Relaxed surfaces of Al2AsSb (R3m)

Miller indices refer to the conventional cell with roughly a = 4.2 Å, c = 20.4 Å. A slab's termination, or an adsorbate's site, needn't be the most stable one. Unless it was free, the lattice is the bulk crystal's, which may come from another functional.

A (11-20) slab (14 Al, 7 As and 7 Sb atoms), relaxed in r2SCAN+rVV10:
28
Lattice="7.2383 0 0 2.4128 6.8419 0 0 0 26.8171" pbc="T T F"
Sb 4.937 5.875 6.679
As 7.278 2.5 7.146
Al 0.307 0.134 7.542
Al 5.111 3.446 7.761
Al 5.917 6.744 9.019
Sb 8.357 5.777 9.188
As 3.532 2.368 9.316
Al 1.131 3.122 9.262
Sb 4.781 5.798 11.241
Al 9.579 6.775 11.306
As 7.177 2.393 11.354
Al 4.765 3.122 11.372
As 3.54 2.375 13.409
Al 1.138 3.123 13.409
Sb 8.385 5.779 13.409
Al 5.954 6.751 13.409
Al 4.765 3.122 15.445
As 7.177 2.393 15.463
Al 9.579 6.775 15.511
Sb 4.781 5.798 15.576
As 3.532 2.368 17.501
Al 1.131 3.122 17.555
Sb 8.357 5.777 17.629
Al 5.917 6.744 17.798
Al 5.111 3.446 19.056
Al 0.307 0.134 19.275
As 7.278 2.5 19.671
Sb 4.937 5.875 20.138

A (01-18) slab (14 Al, 7 As and 7 Sb atoms), relaxed in r2SCAN+rVV10 with the first 12 atoms held:
28
Lattice="4.179 0 0 0 11.8303 0 0 0 27.0195" pbc="T T F"
Al 0 11.718 11.326
Sb 2.09 4.376 11.4
As 2.09 10.306 11.42
Al 0 5.931 11.507
Al 2.09 8.766 13.419
Sb 0 1.424 13.493
As 0 7.354 13.514
Al 2.09 2.979 13.6
Al 0 5.813 15.512
As 2.09 4.401 15.607
Sb 2.09 10.302 15.586
Al 0 0.026 15.693
Sb 2.09 10.242 6.853
As 2.09 4.089 7.159
Al 0 11.53 7.69
Al 0 5.239 7.789
Al 2.09 2.799 9.244
Sb 0 7.41 9.29
Al 2.09 9.025 9.258
As 0 1.427 9.382
As 0 1.568 17.601
Al 2.09 2.945 17.664
Sb 0 7.322 17.748
Al 2.09 8.935 17.873
Al 0 11.508 19.131
Al 0 5.305 19.416
As 2.09 10.419 19.837
Sb 2.09 3.947 20.158

A (10-11) slab (16 Al, 8 As and 8 Sb atoms), relaxed in r2SCAN+rVV10 with the first 12 atoms held:
32
Lattice="7.2549 0 0 2.4072 8.0039 0 0 0 27.1772" pbc="T T F"
Al 4.599 2.981 11.165
Al 5.802 6.983 11.165
As 3.5 1.129 12.482
As 4.703 5.131 12.482
Al 1.18 1.827 12.909
Al 2.384 5.829 12.909
Sb 7.103 0.046 14.268
Sb 8.307 4.048 14.268
Al 4.599 0.799 14.729
Al 5.802 4.801 14.729
As 4.703 2.949 16.046
As 5.907 6.951 16.046
Sb 7.334 5.008 6.741
Sb 8.156 7.81 6.759
Al 3.826 0.921 8.144
Al 5.128 5.11 8.151
As 3.534 3.307 8.881
As 4.557 7.346 9.008
Al 8.364 4.113 9.088
Al 9.398 8.002 9.161
Sb 7.117 2.254 10.532
Sb 8.308 6.193 10.684
Al 2.375 3.643 16.527
Al 3.611 7.63 16.52
Sb 1.024 1.825 17.902
Sb 2.204 5.913 17.887
Al 6.904 6.648 18.34
Al 5.78 2.642 18.359
Al 3.753 4.591 19.529
Al 3.029 2.121 19.551
As 4.888 0.686 19.658
As 6.095 4.752 19.673

A (11-26) slab (14 Al, 7 As and 7 Sb atoms), relaxed in r2SCAN+rVV10 with the first 12 atoms held:
28
Lattice="7.2383 0 0 2.4128 8.0173 0 0 0 25.4936" pbc="T T F"
Sb 4.826 0.619 10.706
As 6.032 4.649 10.72
Al 3.619 5.281 11.105
Al 2.413 1.461 11.221
As 2.413 3.56 12.503
Sb 3.619 7.547 12.49
Al 7.238 4.191 12.888
Al 6.032 0.372 13.004
As 6.032 2.471 14.286
Sb 7.238 6.458 14.273
Al 3.619 3.102 14.672
Al 4.826 7.3 14.787
Sb 5.236 3.662 6.849
As 5.91 6.265 7.129
Al 2.901 3.634 7.983
Al 3.981 7.212 8.174
Sb 1.232 1.752 8.783
As 2.259 5.725 9.011
Al 5.944 2.647 9.296
Al 7.071 6.348 9.33
As 2.344 1.45 15.957
Sb 3.574 5.34 16.063
Al 7.17 2.114 16.532
Al 8.417 6.226 16.751
Al 3.874 0.212 17.44
Al 5.6 5.731 17.673
As 6.187 0.372 17.924
Sb 7.536 4.149 18.236
